Relaxed crystal structures

Rb2As4O7 (C2), relaxed in r2SCAN:
{"group": "C2", "cell": {"a": 20.304, "b": 5.717, "c": 4.996, "beta": 103.59}, "sites": [["Rb", "4c", 0.2389, 0.768, -0.276], ["As", "4c", 0.1107, 0.217, 0.594], ["As", "4c", 0.0788, 0.8581, 0.0658], ["O", "2a", 0, 0.019, 0], ["O", "4c", 0.1069, 0.9256, 0.7669], ["O", "4c", 0.1283, 0.0696, 0.2858], ["O", "4c", 0.1921, 0.2935, 0.7256]]}

Cs2As4O7 (C2), relaxed in r2SCAN:
{"group": "C2", "cell": {"a": 24.924, "b": 4.954, "c": 4.669, "beta": 98.02}, "sites": [["Cs", "4c", 0.1961, 0.768, 0.2102], ["As", "4c", 0.118, 0.3105, 0.6621], ["As", "4c", 0.0598, 0.9713, 0.1001], ["O", "2a", 0, 0.1768, 0], ["O", "4c", 0.0894, 0.9893, 0.7744], ["O", "4c", 0.1035, 0.2259, 0.2727], ["O", "4c", 0.1854, 0.2378, 0.7149]]}

Cs3As5O9 (P31m), relaxed in r2SCAN:
{"group": "P31m", "cell": {"a": 8.585, "c": 6.042}, "sites": [["Cs", "3c", 0.6296, 0, 0.903], ["As", "2b", "1/3", "2/3", 0.3761], ["As", "3c", 0.2615, 0, 0.4077], ["O", "6d", 0.4715, 0.184, 0.5322], ["O", "3c", 0.3183, 0, 0.142]]}

K4As4O9 (Pm), relaxed in r2SCAN:
{"group": "Pm", "cell": {"a": 7.682, "b": 5.398, "c": 7.517, "beta": 95.9}, "sites": [["K", "1a", 0.128, 0, 0.905], ["K", "1b", 0.8792, 0.5, 0.085], ["K", "1a", 0.8477, 0, 0.388], ["K", "1b", 0.1287, 0.5, 0.6055], ["As", "1a", 0.3074, 0, 0.3894], ["As", "1b", 0.6792, 0.5, 0.595], ["As", "1a", 0.6819, 0, 0.8382], ["As", "1b", 0.3479, 0.5, 0.151], ["O", "1a", 0.1941, 0, 0.5656], ["O", "1b", 0.8091, 0.5, 0.4264], ["O", "1a", 0.812, 0, 0.0349], ["O", "1b", 0.2222, 0.5, 0.9554], ["O", "2c", 0.2212, 0.2507, 0.258], ["O", "2c", 0.7964, 0.2521, 0.7318], ["O", "1a", 0.521, 0, 0.4123]]}
